Tetragonal MgCd2Sn2Te5 from first principles

MgCd2Sn2Te5 was modelled from MgCd2Hg2Te5 (I-4m2; itself a constructed crystal) by replacing Hg by Sn.

Our DFT code relaxed the cell in r2SCAN, with our DFT code's soft PAW datasets, plane waves to 500 eV, Gaussian smearing of 0.02 eV. That geometry also served for the hybrid HSE06 (VASP). A copy was also relaxed with PBEsol (our DFT code).

Computing times, on virtual CPUs of a shared AMD EPYC server
Method | k-points | One run
r2SCAN (our DFT code) | 5×5×5 | 99 s on 1 CPU
r2SCAN (VASP) | 5×5×5 | not given
PBEsol (our DFT code) | 5×5×5 | 61 s on 1 CPU
r2SCAN+SOC (our DFT code) | 5×5×5 | 56 s on 4 CPUs
HSE06 (VASP) | 3×3×3 | not given
HISS (our DFT code) | 4×4×4 | 56 s on 6 CPUs
One run is the wall time to compute the 10-atom cell from scratch, at fixed geometry with those k-points, plus any analysis of its bands, orbitals and charges, which differs between methods. Semilocal runs correct the energies, forces and stresses of HISS (our DFT code) for a coarse k-mesh, and a single run's time leaves them out.

A machine-learned potential finds that this structure, once disturbed, distorts and gains at least 34 meV per atom. Spin-orbit coupling is left out of the properties listed below, though the crystal holds Te.

data_MgCd2Sn2Te5
_symmetry_space_group_name_H-M 'I-4m2'
_symmetry_Int_Tables_number 119
_cell_length_a 4.657
_cell_length_b 4.657
_cell_length_c 35.69
_cell_angle_alpha 90
_cell_angle_beta 90
_cell_angle_gamma 90
loop_
_atom_site_label
_atom_site_fract_x
_atom_site_fract_y
_atom_site_fract_z
Mg1 0 0 0
Cd1 0 0 0.4103
Te1 0 0.5 0.25
Te2 0 0.5 0.0438
Te3 0.5 0 0.136
Sn1 0 0 0.1929

Property | r2SCAN | HSE06 | PBEsol
Band gap (eV) | 0.33 | 0.58 | 0.15
Formation energy (eV/atom) | −0.404 | n/a | −0.276
Volume per atom (Å³) | 38.71 | n/a | 37.64
Harmonic-mean electron mass (m_e) | 1.453 | n/a | n/a
Harmonic-mean hole mass (m_e) | 0.58 | n/a | n/a
Highest TO phonon at Γ (cm⁻¹) | 261 | n/a | 260

In r2SCAN the gap is indirect; the valence edge is mainly Te p; the conduction edge is mainly Sn p. mBJ in the program VASP has no result, as it failed a test of convergence.

At 0 K, r2SCAN finds it unstable, with imaginary vibration at the zone centre (down to 36i cm⁻¹).